Relaxed surfaces of NiTe7O15 (P1)

Miller indices refer to the conventional cell with roughly a = 5.1 Å, b = 5.5 Å, c = 12.0 Å, alpha = 88.2°, beta = 92.5°, gamma = 91.2°. A slab's termination, or an adsorbate's site, needn't be the most stable one. Unless it was free, the lattice is the bulk crystal's, which may come from another functional.

A (001) slab (1 Ni, 15 O and 7 Te atoms, net moment 2 μB), relaxed in r2SCAN+rVV10 with the first 8 atoms held:
23
Lattice="5.1984 0 0 -0.1316 5.5727 0 0 0 24.5161" pbc="T T F"
Ni 4.891 1.404 10.515
Te 1.78 4.221 10.886
O 1.128 0.357 11.136
O 0.411 3.057 11.404
O 3.519 0.438 13.236
O 2.929 3.223 13.289
Te 2.025 1.506 13.795
Te 4.409 4.335 13.855
O 3.95 1.25 7.073
O 3.425 3.916 7.087
Te 4.679 5.27 7.742
Te 2.576 2.479 8.068
O 1.409 3.938 8.961
O 4.064 5.421 9.46
O 3.59 2.49 9.606
O 0.013 2.673 14.903
O 1.135 5.4 14.924
O 2.645 1.783 15.588
O 3.745 4.572 15.629
Te 1.854 0.154 16.709
Te 4.595 2.907 16.695
O 0.334 1.206 17.222
O 0.866 3.999 17.268

A (001) slab (1 Ni, 15 O and 7 Te atoms, net moment 2 μB), relaxed in r2SCAN+rVV10 with the first 8 atoms held:
23
Lattice="5.1984 0 0 -0.1316 5.5727 0 0 0 24.5414" pbc="T T F"
Te 4.981 2.348 10.598
Te 2.161 5.162 10.605
O 0.81 0.673 11.19
O 1.197 3.474 11.28
O 3.703 1.056 13.138
O 3.607 3.755 13.18
Te 4.705 5.241 13.822
Te 2.514 2.436 14.091
O 3.317 2.658 7.159
O 3.836 5.459 7.181
Te 2.459 0.944 7.7
Te 4.785 3.763 7.739
O 0.454 2.129 8.822
O 1.517 4.859 8.834
O 3.043 1.243 9.487
O 4.152 4.015 9.515
O 1.476 3.999 14.982
O 4.085 5.375 15.538
O 3.516 2.416 15.636
Ni 4.928 1.43 16.469
Te 1.712 4.224 16.923
O 1.215 0.429 16.999
O 0.298 3.12 17.358
